Relaxed structures from a DFT study of Co on Te's site in free-standing monolayer 2H-MoTe2

They can include metastable forms and reference structures, such as a clean host or a free molecule. Learned potentials proposed many of the starting structures, and made any amorphous part.

A slab (CoMo36Te71, charge -1, net moment 4 μB), relaxed in HSE06:
108
Lattice="21.0747 0 0 -10.5374 18.2512 0 0 0 20" pbc="T T F"
Te 0 2.027 8.224
Te 3.547 2.018 8.162
Te 7.037 2.026 8.245
Te 14.037 2.026 8.245
Te 17.527 2.017 8.162
Te -1.765 5.107 8.162
Te 1.764 5.108 8.162
Te -3.517 8.124 8.246
Te 3.516 8.125 8.245
Te -7.016 14.185 8.244
Te 7.016 14.185 8.243
Te -8.752 17.21 8.158
Te 8.752 17.21 8.158
Te 10.537 2.027 8.275
Te 5.263 5.067 8.269
Te 8.782 5.07 8.263
Te 12.292 5.07 8.263
Te 15.812 5.066 8.269
Te 0 8.123 8.26
Te 7.025 8.113 8.263
Te 10.537 8.111 8.28
Te 14.05 8.112 8.263
Te -5.267 11.154 8.275
Te -1.756 11.161 8.253
Te 1.756 11.161 8.253
Te 5.268 11.155 8.274
Te 8.781 11.152 8.262
Te 12.295 11.152 8.262
Te -3.505 14.192 8.253
Te 0 14.196 8.269
Te 3.506 14.193 8.252
Te 10.538 14.201 8.267
Te -5.259 17.233 8.259
Te -1.75 17.234 8.253
Te 1.75 17.234 8.253
Te 5.26 17.233 8.259
Mo 1.827 3.085 9.921
Mo 19.247 3.084 9.921
Mo 10.537 18.164 9.917
Mo 3.48 0.018 9.994
Mo 7.041 0.007 10.037
Mo 14.033 0.007 10.037
Mo 17.596 0.017 9.994
Mo 5.258 3.005 10.02
Mo 15.816 3.003 10.02
Mo 0 6.048 9.996
Mo -3.475 6.094 10.021
Mo 3.474 6.095 10.02
Mo 7.031 6.088 10.047
Mo 14.044 6.087 10.047
Mo -1.77 9.137 10.037
Mo 1.77 9.138 10.037
Mo 5.266 9.116 10.05
Mo -3.5 12.175 10.049
Mo 0 12.16 10.047
Mo 3.5 12.176 10.048
Mo 7.033 12.176 10.049
Mo 10.538 12.16 10.045
Mo 14.042 12.175 10.049
Mo -8.752 15.237 10.018
Mo -5.266 15.192 10.036
Mo -1.763 15.214 10.047
Mo 1.763 15.214 10.047
Mo 5.266 15.192 10.035
Mo 8.753 15.237 10.018
Mo 0 18.237 10.049
Mo 8.77 3.045 10.05
Mo 12.304 3.045 10.051
Mo 10.537 6.073 10.056
Mo 8.772 9.131 10.055
Mo 12.303 9.131 10.056
Mo 15.809 9.115 10.05
Co 0.001 2.017 11.364
Te 3.445 2.026 11.794
Te 7.004 2.025 11.83
Te 10.537 2.026 11.827
Te 14.07 2.025 11.829
Te 17.629 2.025 11.794
Te -1.721 5.014 11.795
Te 1.721 5.015 11.795
Te 5.239 5.053 11.792
Te 8.773 5.067 11.842
Te 12.301 5.067 11.842
Te 15.836 5.052 11.792
Te -3.5 8.096 11.83
Te 0 8.083 11.787
Te 3.5 8.097 11.829
Te 7.018 8.107 11.841
Te 10.537 8.112 11.834
Te 14.057 8.106 11.842
Te -1.754 11.149 11.837
Te 1.754 11.15 11.837
Te -5.267 11.155 11.826
Te 5.267 11.156 11.826
Te 8.783 11.162 11.841
Te 12.292 11.162 11.841
Te -7.032 14.215 11.828
Te -3.516 14.2 11.837
Te 0 14.196 11.826
Te 3.516 14.201 11.836
Te 7.033 14.215 11.828
Te 10.538 14.229 11.79
Te -1.762 17.238 11.837
Te 1.761 17.238 11.837
Te -8.813 17.295 11.793
Te -5.295 17.252 11.786
Te 5.295 17.252 11.786
Te 8.813 17.295 11.793

A slab (CoMo36Te71, charge -1, net moment 2 μB), relaxed in HSE06:
108
Lattice="21.0747 0 0 -10.5374 18.2512 0 0 0 20" pbc="T T F"
Te -0.003 2.026 8.202
Te 3.517 2.019 8.197
Te 14.043 2.026 8.248
Te 17.545 2.019 8.173
Te -1.763 5.114 8.152
Te 1.765 5.112 8.165
Te -3.516 8.125 8.248
Te 7.017 14.181 8.248
Te -8.759 17.209 8.173
Te -5.254 17.227 8.242
Te 8.76 17.201 8.167
Te 7.021 2.028 8.256
Te 10.534 2.029 8.278
Te 5.257 5.068 8.272
Te 8.776 5.067 8.272
Te 12.293 5.068 8.269
Te 15.816 5.066 8.27
Te 0.001 8.128 8.26
Te 3.517 8.124 8.252
Te 7.023 8.108 8.269
Te 10.536 8.108 8.283
Te 14.049 8.111 8.266
Te 8.78 11.148 8.268
Te 12.294 11.15 8.267
Te -5.269 11.154 8.275
Te -1.756 11.164 8.254
Te 1.757 11.163 8.255
Te 5.268 11.152 8.277
Te -7.022 14.188 8.253
Te -3.507 14.192 8.255
Te 0.001 14.198 8.268
Te 3.508 14.193 8.255
Te 10.535 14.193 8.263
Te -1.752 17.237 8.258
Te 1.753 17.236 8.256
Te 5.266 17.232 8.258
Mo -1.786 3.106 9.912
Mo 1.754 3.106 9.936
Mo 10.529 18.187 9.921
Mo 7.028 0 10.04
Mo 14.042 0.006 10.039
Mo 17.607 0.001 9.997
Mo 5.246 3.02 10.03
Mo 15.823 3.007 10.021
Mo -3.468 6.092 10.022
Mo 0.004 6.05 9.995
Mo 3.473 6.093 10.029
Mo 14.049 6.086 10.05
Mo -1.769 9.14 10.038
Mo 1.769 9.14 10.04
Mo -3.502 12.173 10.05
Mo 0.001 12.163 10.048
Mo 10.536 12.159 10.05
Mo -8.772 15.231 10.023
Mo -5.263 15.202 10.037
Mo -1.761 15.212 10.048
Mo 1.764 15.214 10.048
Mo 5.268 15.194 10.038
Mo 8.759 15.224 10.022
Mo -7.035 18.232 9.998
Mo 8.767 3.04 10.056
Mo 12.306 3.042 10.054
Mo 7.021 6.085 10.055
Mo 10.537 6.072 10.061
Mo 5.266 9.116 10.055
Mo 8.773 9.126 10.061
Mo 12.301 9.127 10.059
Mo 15.809 9.115 10.052
Mo 3.502 12.175 10.051
Mo 7.03 12.171 10.053
Mo 14.044 12.172 10.052
Mo 0.002 18.242 10.052
Co 0.051 1.981 11.458
Te 3.412 2.016 11.776
Te 6.992 2.023 11.832
Te 10.537 2.025 11.832
Te 14.077 2.025 11.831
Te 17.654 2.028 11.776
Te -1.709 5.021 11.801
Te 1.71 5.027 11.811
Te 5.232 5.055 11.81
Te 8.77 5.064 11.845
Te 12.304 5.065 11.843
Te 15.841 5.052 11.796
Te -3.499 8.097 11.829
Te -0.001 8.087 11.789
Te 3.498 8.1 11.834
Te 7.017 8.106 11.848
Te 10.538 8.109 11.84
Te 14.058 8.105 11.844
Te -5.266 11.155 11.83
Te -1.754 11.152 11.837
Te 1.754 11.152 11.839
Te 5.265 11.155 11.832
Te 8.781 11.159 11.844
Te 12.293 11.16 11.843
Te -7.035 14.217 11.825
Te -3.516 14.2 11.835
Te 0.001 14.198 11.828
Te 3.517 14.201 11.837
Te 7.032 14.211 11.831
Te 10.534 14.221 11.803
Te -5.288 17.244 11.806
Te -1.763 17.239 11.835
Te 1.765 17.24 11.837
Te -8.815 17.299 11.794
Te 5.301 17.252 11.791
Te 8.819 17.286 11.798

A slab (CoMo36Te71, charge -2, net moment 1 μB), relaxed in r2SCAN+rVV10:
108
Lattice="21.2375 0 0 -10.6187 18.3922 0 0 0 20" pbc="T T F"
Te -1.79 5.259 8.079
Te -8.729 17.277 8.079
Te -0.046 2.017 8.166
Te 5.261 17.343 8.247
Te 3.488 2.042 8.269
Te 7.06 2.047 8.308
Te 10.614 2.048 8.326
Te 14.172 2.043 8.311
Te 17.722 2.039 8.264
Te 1.742 5.065 8.271
Te 5.272 5.088 8.325
Te 8.826 5.102 8.332
Te 12.379 5.101 8.319
Te 15.929 5.106 8.276
Te -3.551 8.226 8.256
Te 0.012 8.22 8.258
Te 3.533 8.157 8.307
Te 7.061 8.158 8.332
Te 10.6 8.164 8.321
Te 14.148 8.175 8.291
Te -5.3 11.245 8.275
Te 5.31 11.234 8.326
Te 8.837 11.237 8.319
Te 12.383 11.231 8.291
Te -1.756 11.267 8.271
Te 1.782 11.253 8.296
Te -7.04 14.269 8.255
Te -3.509 14.304 8.271
Te 0.016 14.315 8.297
Te 3.542 14.301 8.313
Te 7.085 14.318 8.312
Te 10.616 14.309 8.277
Te -5.264 17.359 8.259
Te -1.753 17.375 8.296
Te 1.767 17.376 8.313
Te 8.856 17.395 8.264
Mo -1.722 3.314 9.902
Mo -10.379 18.309 9.901
Mo 1.623 2.978 10.032
Mo -3.51 6.17 10.019
Mo -0.063 6.152 10.006
Mo -8.799 15.332 10.019
Mo -7.093 18.33 10.006
Mo 5.261 3.03 10.091
Mo 8.828 3.057 10.116
Mo 12.399 3.057 10.11
Mo 15.962 3.073 10.069
Mo 3.486 6.108 10.091
Mo 7.048 6.113 10.123
Mo 10.608 6.124 10.116
Mo 14.167 6.138 10.083
Mo -5.313 9.212 10.071
Mo -1.771 9.227 10.053
Mo 1.77 9.21 10.083
Mo 5.291 9.183 10.116
Mo 8.837 9.191 10.116
Mo 12.385 9.194 10.094
Mo -7.067 12.251 10.071
Mo -3.528 12.268 10.071
Mo 0.004 12.27 10.085
Mo 3.535 12.261 10.107
Mo 7.077 12.275 10.11
Mo 10.629 12.266 10.084
Mo -5.283 15.31 10.053
Mo -1.761 15.327 10.085
Mo 1.772 15.328 10.102
Mo 5.301 15.343 10.098
Mo 8.873 15.355 10.069
Mo 6.976 18.333 10.054
Mo -3.527 18.386 10.083
Mo -0.004 18.389 10.107
Mo 3.549 18.379 10.098
Co -0.425 1.797 11.154
Te 3.391 1.978 11.826
Te 17.883 2.073 11.779
Te 1.638 5.013 11.824
Te -1.752 5.141 11.848
Te 15.98 5.119 11.841
Te -3.53 8.181 11.842
Te -0.014 8.163 11.834
Te -7.068 14.31 11.842
Te 10.654 14.346 11.841
Te -8.812 17.37 11.846
Te -5.327 17.364 11.833
Te 8.967 17.519 11.78
Te 7.033 2.025 11.891
Te 10.619 2.041 11.9
Te 14.217 2.047 11.88
Te 5.241 5.069 11.89
Te 8.829 5.098 11.909
Te 12.408 5.108 11.89
Te 3.5 8.144 11.891
Te 7.059 8.163 11.909
Te 10.619 8.175 11.899
Te 14.17 8.178 11.876
Te -5.299 11.246 11.867
Te -1.769 11.243 11.868
Te 1.761 11.238 11.889
Te 5.307 11.242 11.9
Te 12.397 11.249 11.876
Te 8.858 11.258 11.891
Te -3.537 14.305 11.868
Te 0 14.305 11.885
Te 3.546 14.308 11.895
Te 7.112 14.355 11.88
Te -1.776 17.364 11.889
Te 1.775 17.376 11.894
Te 5.3 17.366 11.921

A slab (CoMo36Te71, charge -2, net moment 3 μB), relaxed in r2SCAN+rVV10:
108
Lattice="21.2375 0 0 -10.6187 18.3922 0 0 0 20" pbc="T T F"
Te -1.79 5.263 8.069
Te -8.725 17.275 8.068
Te -0.043 2.017 8.156
Te 5.249 17.336 8.224
Te 3.488 2.041 8.264
Te 7.06 2.047 8.304
Te 10.614 2.048 8.319
Te 14.176 2.043 8.309
Te 17.731 2.033 8.27
Te 1.74 5.064 8.268
Te 5.272 5.087 8.321
Te 8.826 5.102 8.328
Te 12.381 5.1 8.316
Te 15.929 5.106 8.266
Te -3.552 8.223 8.256
Te 0.012 8.223 8.252
Te 3.533 8.156 8.304
Te 7.061 8.158 8.329
Te 10.6 8.164 8.316
Te 14.148 8.174 8.287
Te -5.301 11.244 8.27
Te 5.31 11.233 8.319
Te 8.837 11.238 8.316
Te 12.383 11.231 8.288
Te -1.757 11.267 8.267
Te 1.781 11.253 8.292
Te -7.042 14.27 8.254
Te -3.509 14.302 8.267
Te 0.015 14.314 8.291
Te 3.542 14.299 8.31
Te 7.087 14.321 8.31
Te 10.616 14.309 8.267
Te -5.262 17.357 8.253
Te -1.753 17.374 8.291
Te 1.766 17.375 8.31
Te 8.855 17.404 8.268
Mo -1.704 3.326 9.895
Mo -10.361 18.315 9.894
Mo 1.623 2.975 10.026
Mo -3.514 6.161 10.015
Mo -0.066 6.157 10.001
Mo -1.768 9.227 10.049
Mo -8.807 15.333 10.015
Mo -5.282 15.311 10.049
Mo -7.09 18.326 10
Mo 6.947 18.316 10.048
Mo 10.614 -0.001 10.102
Mo 5.261 3.03 10.087
Mo 8.83 3.056 10.112
Mo 12.397 3.054 10.105
Mo 15.965 3.082 10.064
Mo 3.486 6.107 10.087
Mo 7.047 6.112 10.119
Mo 10.608 6.124 10.112
Mo 14.171 6.136 10.08
Mo -5.315 9.213 10.067
Mo 1.769 9.21 10.079
Mo 5.29 9.185 10.112
Mo 8.838 9.191 10.112
Mo 12.384 9.193 10.09
Mo -7.067 12.249 10.067
Mo -3.529 12.267 10.067
Mo 0.004 12.271 10.081
Mo 3.537 12.258 10.103
Mo 7.074 12.275 10.105
Mo 10.629 12.27 10.08
Mo -1.76 15.326 10.081
Mo 1.77 15.326 10.098
Mo 5.299 15.349 10.093
Mo 8.882 15.354 10.065
Mo -3.527 18.384 10.079
Mo 3.554 18.373 10.093
Co -0.436 1.788 11.161
Te 3.391 1.975 11.821
Te 17.893 2.065 11.763
Te 1.636 5.012 11.817
Te -1.751 5.144 11.847
Te 15.98 5.119 11.843
Te -3.53 8.178 11.835
Te -0.014 8.165 11.832
Te -7.07 14.311 11.836
Te 10.654 14.346 11.843
Te -8.809 17.369 11.846
Te -5.325 17.363 11.831
Te 8.964 17.53 11.765
Te 7.033 2.025 11.886
Te 10.619 2.041 11.897
Te 14.221 2.047 11.872
Te 5.24 5.069 11.887
Te 8.83 5.097 11.904
Te 12.409 5.106 11.885
Te 3.5 8.144 11.886
Te 7.059 8.163 11.904
Te 10.619 8.174 11.896
Te 14.17 8.177 11.872
Te -5.299 11.245 11.865
Te -1.769 11.242 11.864
Te 1.761 11.238 11.885
Te 5.307 11.242 11.898
Te 12.397 11.249 11.872
Te 8.857 11.259 11.886
Te -3.537 14.304 11.864
Te 0 14.305 11.883
Te 3.546 14.307 11.889
Te 7.113 14.358 11.872
Te -1.776 17.364 11.885
Te 1.775 17.375 11.888
Te 5.29 17.36 11.932

A slab (CoMo36Te71, charge -2, net moment 3 μB), relaxed in r2SCAN+rVV10:
108
Lattice="21.2375 0 0 -10.6187 18.3922 0 0 0 20" pbc="T T F"
Te 3.596 2.025 8.141
Te 17.644 2.023 8.146
Te -1.779 5.167 8.145
Te 1.78 5.171 8.141
Te -8.802 17.331 8.14
Te 8.802 17.331 8.142
Te 7.107 2.034 8.234
Te 14.134 2.034 8.238
Te -3.543 8.201 8.238
Te 3.543 8.205 8.234
Te -7.055 14.287 8.234
Te 7.056 14.288 8.235
Te 0.002 2.043 8.277
Te 10.62 2.04 8.285
Te 5.295 5.103 8.283
Te 8.849 5.108 8.266
Te 12.39 5.107 8.268
Te 15.944 5.1 8.288
Te -0.001 8.191 8.272
Te 7.077 8.177 8.265
Te 10.619 8.174 8.291
Te 14.161 8.174 8.267
Te -5.304 11.241 8.285
Te 5.304 11.244 8.283
Te 8.847 11.242 8.264
Te 12.391 11.24 8.265
Te -1.767 11.253 8.253
Te 1.766 11.255 8.252
Te -3.526 14.301 8.252
Te 0 14.307 8.276
Te 3.526 14.303 8.253
Te 10.619 14.321 8.283
Te -5.295 17.364 8.27
Te -1.759 17.363 8.253
Te 1.76 17.363 8.254
Te 5.296 17.364 8.273
Mo 19.328 3.146 9.919
Mo 1.915 3.152 9.913
Mo 10.62 18.224 9.913
Mo 3.502 0.023 9.997
Mo 7.113 0.01 10.044
Mo 14.125 0.009 10.047
Mo 17.736 0.02 10
Mo 5.316 2.996 10.019
Mo 15.924 2.993 10.025
Mo 0.001 6.089 10
Mo -3.479 6.171 10.024
Mo 3.481 6.175 10.02
Mo -1.795 9.222 10.046
Mo 1.793 9.223 10.044
Mo -5.3 15.294 10.044
Mo 5.3 15.294 10.045
Mo -8.783 15.357 10.019
Mo 8.784 15.357 10.02
Mo 8.834 3.067 10.06
Mo 12.405 3.066 10.062
Mo 7.089 6.138 10.053
Mo 10.619 6.114 10.068
Mo 14.15 6.136 10.057
Mo -5.302 9.182 10.061
Mo 5.302 9.185 10.059
Mo 8.834 9.206 10.066
Mo 12.404 9.205 10.067
Mo -7.087 12.274 10.06
Mo -3.518 12.275 10.06
Mo -0.001 12.254 10.058
Mo 3.517 12.276 10.059
Mo 7.087 12.275 10.059
Mo 10.619 12.25 10.053
Mo -1.778 15.332 10.058
Mo 1.777 15.333 10.059
Mo 0 18.368 10.061
Co 0.007 2.039 11.043
Te 3.471 2.044 11.807
Te 10.618 2.039 11.839
Te 17.769 2.04 11.812
Te -1.731 5.05 11.811
Te 1.736 5.052 11.809
Te 5.264 5.085 11.78
Te 15.975 5.082 11.785
Te 0 8.146 11.788
Te 10.618 8.175 11.846
Te -5.304 11.243 11.838
Te 5.304 11.244 11.837
Te -0.001 14.306 11.842
Te 10.62 14.357 11.78
Te -8.881 17.43 11.807
Te -5.336 17.387 11.786
Te 5.336 17.385 11.789
Te 8.884 17.429 11.809
Te 7.063 2.036 11.851
Te 14.174 2.035 11.855
Te 8.837 5.105 11.858
Te 12.4 5.104 11.86
Te -3.524 8.166 11.854
Te 3.524 8.168 11.851
Te 7.068 8.168 11.857
Te 14.169 8.167 11.86
Te -1.766 11.239 11.858
Te 1.765 11.239 11.857
Te 8.85 11.253 11.857
Te 12.387 11.253 11.858
Te -7.078 14.323 11.851
Te -3.54 14.311 11.857
Te 3.539 14.311 11.858
Te 7.08 14.323 11.852
Te -1.775 17.369 11.857
Te 1.773 17.369 11.859

A slab (CoMo36Te71, charge -2, net moment 5 μB), relaxed in r2SCAN+rVV10:
108
Lattice="21.2375 0 0 -10.6187 18.3922 0 0 0 20" pbc="T T F"
Te 3.608 2.003 8.119
Te 17.629 2.003 8.12
Te 0 2.017 8.178
Te -1.733 5.117 8.221
Te 1.731 5.118 8.22
Te -0.001 8.28 8.179
Te -8.811 17.335 8.159
Te -5.285 17.349 8.243
Te 5.284 17.349 8.242
Te 8.809 17.335 8.158
Te 7.096 2.038 8.252
Te 10.618 2.04 8.267
Te 14.141 2.038 8.252
Te 5.292 5.099 8.253
Te 8.847 5.106 8.271
Te 12.39 5.106 8.271
Te 15.944 5.099 8.253
Te -3.525 8.176 8.262
Te 3.524 8.177 8.261
Te 7.068 8.167 8.278
Te 10.618 8.169 8.282
Te 14.169 8.167 8.278
Te -5.305 11.235 8.273
Te 5.303 11.235 8.273
Te 8.846 11.231 8.274
Te 12.39 11.231 8.275
Te -1.774 11.266 8.264
Te 1.773 11.266 8.264
Te -7.068 14.286 8.252
Te -3.53 14.302 8.256
Te -0.001 14.313 8.263
Te 3.528 14.302 8.255
Te 7.067 14.286 8.252
Te 10.618 14.304 8.262
Te -1.76 17.365 8.255
Te 1.758 17.365 8.255
Mo 1.869 2.973 9.915
Mo 19.369 2.971 9.915
Mo 10.617 18.303 9.906
Mo 3.544 0.01 9.988
Mo 17.692 0.01 9.988
Mo 5.292 3.029 10.019
Mo 15.944 3.03 10.02
Mo -3.52 6.121 10.029
Mo 3.519 6.121 10.029
Mo -0.001 6.315 9.998
Mo -1.749 9.222 10.047
Mo 1.748 9.222 10.047
Mo -8.827 15.343 10.024
Mo -5.3 15.311 10.044
Mo 5.298 15.311 10.044
Mo 8.825 15.343 10.023
Mo -3.526 18.384 10.041
Mo 3.525 18.384 10.041
Mo 8.85 3.06 10.059
Mo 12.387 3.06 10.059
Mo 7.067 6.113 10.057
Mo 10.618 6.122 10.068
Mo 14.17 6.113 10.057
Mo -5.292 9.192 10.063
Mo 5.291 9.192 10.063
Mo 8.843 9.189 10.07
Mo 12.393 9.189 10.07
Mo -7.077 12.258 10.063
Mo -3.54 12.276 10.062
Mo -0.001 12.28 10.059
Mo 3.539 12.276 10.061
Mo 7.076 12.258 10.062
Mo 10.618 12.258 10.058
Mo -1.769 15.33 10.057
Mo 1.768 15.33 10.057
Mo -0.001 18.386 10.057
Co 0.002 2.063 11.227
Te -1.68 5.01 11.739
Te 1.679 5.011 11.738
Te 3.492 2.013 11.822
Te 7.056 2.036 11.831
Te 14.18 2.036 11.832
Te 17.745 2.013 11.822
Te 5.265 5.077 11.82
Te 15.971 5.077 11.821
Te -3.506 8.145 11.835
Te 3.505 8.145 11.834
Te -1.772 11.251 11.85
Te 1.77 11.251 11.849
Te -7.087 14.323 11.839
Te 7.085 14.323 11.838
Te 10.618 14.341 11.812
Te -8.879 17.439 11.786
Te -5.33 17.377 11.806
Te 1.773 17.372 11.85
Te 5.329 17.377 11.806
Te 8.877 17.439 11.786
Te 10.618 2.038 11.851
Te 8.836 5.099 11.854
Te 12.401 5.099 11.854
Te -0.001 8.227 11.881
Te 7.059 8.158 11.85
Te 10.618 8.167 11.859
Te 14.177 8.158 11.851
Te -5.304 11.237 11.854
Te 5.302 11.237 11.854
Te 8.848 11.243 11.855
Te 12.388 11.243 11.855
Te -3.542 14.315 11.854
Te -0.001 14.315 11.853
Te 3.541 14.315 11.854
Te -1.775 17.372 11.85

A slab (CoMo36Te71, charge -2, net moment 1 μB), relaxed in HSE06:
108
Lattice="21.0747 0 0 -10.5374 18.2512 0 0 0 20" pbc="T T F"
Te -1.775 5.207 8.087
Te -8.671 17.152 8.086
Te -0.039 2.004 8.208
Te 3.476 2.024 8.248
Te 0.009 8.157 8.245
Te -5.226 17.223 8.246
Te 5.199 17.198 8.212
Te 7.011 2.032 8.291
Te 10.533 2.032 8.305
Te 14.067 2.025 8.3
Te 17.594 2.017 8.28
Te 1.733 5.038 8.253
Te 5.237 5.052 8.307
Te 8.763 5.065 8.312
Te 12.29 5.062 8.307
Te 15.81 5.066 8.266
Te 3.508 8.097 8.29
Te 7.012 8.098 8.313
Te 10.522 8.103 8.304
Te 14.04 8.112 8.28
Te -3.524 8.154 8.254
Te 5.27 11.148 8.305
Te 12.288 11.146 8.281
Te -5.263 11.157 8.265
Te -1.748 11.177 8.258
Te 1.764 11.164 8.279
Te 8.772 11.155 8.307
Te -6.994 14.163 8.252
Te -3.488 14.191 8.258
Te 0.009 14.201 8.277
Te 3.509 14.186 8.296
Te 7.03 14.212 8.301
Te 10.536 14.202 8.267
Te -1.743 17.239 8.278
Te 1.746 17.239 8.297
Te 8.785 17.27 8.278
Mo -1.701 3.3 9.909
Mo -10.288 18.167 9.909
Mo 1.658 2.976 10.008
Mo -3.485 6.115 10.014
Mo -0.057 6.113 9.994
Mo -1.756 9.157 10.036
Mo -8.737 15.218 10.014
Mo -5.243 15.193 10.036
Mo -7.03 18.193 9.993
Mo 6.874 18.164 10.04
Mo 10.528 -0.001 10.081
Mo 5.229 3.011 10.069
Mo 8.766 3.036 10.09
Mo 12.3 3.029 10.087
Mo 15.832 3.059 10.056
Mo 3.467 6.066 10.069
Mo 6.999 6.068 10.096
Mo 10.528 6.079 10.092
Mo 14.063 6.092 10.067
Mo -5.275 9.141 10.055
Mo 1.756 9.139 10.06
Mo 5.254 9.116 10.09
Mo 8.772 9.121 10.092
Mo 12.289 9.123 10.075
Mo -7.014 12.155 10.055
Mo -3.504 12.173 10.052
Mo 0 12.175 10.062
Mo 3.507 12.16 10.081
Mo 7.017 12.179 10.087
Mo 10.55 12.175 10.067
Mo -1.75 15.207 10.061
Mo 1.748 15.204 10.076
Mo 5.249 15.225 10.075
Mo 8.808 15.225 10.056
Mo -3.5 18.244 10.059
Mo 3.516 18.228 10.075
Co -0.346 1.824 11.282
Te 17.731 2.042 11.744
Te 8.875 17.377 11.746
Te 3.387 1.963 11.802
Te 14.101 2.025 11.85
Te 1.637 4.99 11.796
Te -1.733 5.112 11.841
Te 15.853 5.08 11.828
Te -3.503 8.119 11.818
Te -0.012 8.108 11.812
Te -5.259 11.159 11.844
Te -1.756 11.157 11.841
Te -7.013 14.2 11.819
Te -3.51 14.194 11.841
Te 7.048 14.241 11.85
Te 10.57 14.232 11.827
Te -8.732 17.237 11.84
Te -5.279 17.23 11.81
Te 6.986 2.011 11.858
Te 10.535 2.024 11.87
Te 5.21 5.036 11.86
Te 8.765 5.06 11.877
Te 12.312 5.066 11.86
Te 3.478 8.086 11.859
Te 7.008 8.102 11.876
Te 10.537 8.112 11.871
Te 14.06 8.115 11.852
Te 1.745 11.151 11.857
Te 5.265 11.154 11.87
Te 8.788 11.172 11.86
Te 12.301 11.161 11.852
Te -0.005 14.193 11.856
Te 3.51 14.191 11.861
Te -1.764 17.229 11.858
Te 1.751 17.237 11.86
Te 5.229 17.215 11.914

A slab (CoMo36Te71, charge -2, net moment 3 μB), relaxed in HSE06:
108
Lattice="21.0747 0 0 -10.5374 18.2512 0 0 0 20" pbc="T T F"
Te -1.774 5.207 8.084
Te -8.671 17.153 8.084
Te -0.041 2.003 8.198
Te 3.473 2.024 8.25
Te 0.009 8.158 8.243
Te -5.225 17.222 8.244
Te 5.198 17.197 8.208
Te 7.01 2.032 8.29
Te 10.533 2.032 8.303
Te 14.068 2.025 8.3
Te 17.597 2.015 8.281
Te 1.732 5.036 8.252
Te 5.237 5.051 8.305
Te 8.763 5.065 8.312
Te 12.29 5.062 8.307
Te 15.811 5.065 8.263
Te 3.508 8.097 8.289
Te 7.012 8.098 8.312
Te 10.523 8.103 8.303
Te 14.04 8.111 8.28
Te -3.524 8.152 8.254
Te 5.27 11.148 8.303
Te 12.289 11.146 8.28
Te -5.263 11.157 8.263
Te -1.747 11.178 8.257
Te 1.765 11.165 8.278
Te 8.772 11.155 8.306
Te -6.995 14.165 8.253
Te -3.487 14.191 8.257
Te 0.01 14.201 8.276
Te 3.51 14.186 8.296
Te 7.032 14.212 8.3
Te 10.536 14.202 8.264
Te -1.742 17.239 8.277
Te 1.747 17.24 8.296
Te 8.786 17.273 8.28
Mo -1.692 3.301 9.908
Mo -10.283 18.175 9.908
Mo 1.65 2.976 10.007
Mo -3.486 6.111 10.013
Mo -0.057 6.115 9.991
Mo -1.755 9.156 10.035
Mo -8.742 15.219 10.013
Mo -5.242 15.195 10.035
Mo -7.027 18.189 9.992
Mo 6.869 18.161 10.038
Mo 10.528 0 10.08
Mo 5.228 3.012 10.067
Mo 8.766 3.035 10.089
Mo 12.299 3.029 10.086
Mo 15.833 3.061 10.055
Mo 3.467 6.064 10.067
Mo 6.998 6.068 10.095
Mo 10.528 6.079 10.091
Mo 14.065 6.091 10.066
Mo -5.275 9.142 10.054
Mo 1.755 9.139 10.058
Mo 5.255 9.116 10.089
Mo 8.773 9.12 10.091
Mo 12.289 9.123 10.074
Mo -7.014 12.154 10.054
Mo -3.504 12.172 10.05
Mo 0.001 12.176 10.06
Mo 3.509 12.16 10.08
Mo 7.016 12.178 10.086
Mo 10.551 12.177 10.066
Mo -1.749 15.206 10.06
Mo 1.749 15.205 10.075
Mo 5.251 15.227 10.074
Mo 8.811 15.224 10.056
Mo -3.5 18.243 10.058
Mo 3.519 18.227 10.074
Co -0.35 1.824 11.288
Te 17.732 2.04 11.741
Te 8.875 17.378 11.743
Te 3.384 1.963 11.799
Te 14.101 2.026 11.848
Te 1.635 4.989 11.795
Te -1.731 5.113 11.84
Te 15.854 5.079 11.829
Te -3.502 8.118 11.815
Te -0.011 8.108 11.811
Te -5.259 11.159 11.843
Te -1.756 11.157 11.84
Te -7.014 14.201 11.816
Te -3.509 14.194 11.84
Te 7.048 14.241 11.848
Te 10.57 14.232 11.828
Te -8.731 17.238 11.84
Te -5.278 17.23 11.81
Te 6.985 2.011 11.856
Te 10.535 2.025 11.87
Te 5.209 5.035 11.859
Te 8.764 5.06 11.875
Te 12.313 5.066 11.858
Te 3.477 8.086 11.857
Te 7.008 8.102 11.875
Te 10.537 8.112 11.87
Te 14.06 8.115 11.851
Te 1.746 11.151 11.855
Te 5.265 11.153 11.87
Te 8.788 11.172 11.859
Te 12.302 11.161 11.851
Te -0.004 14.193 11.855
Te 3.511 14.191 11.859
Te -1.763 17.23 11.856
Te 1.752 17.238 11.859
Te 5.228 17.214 11.916
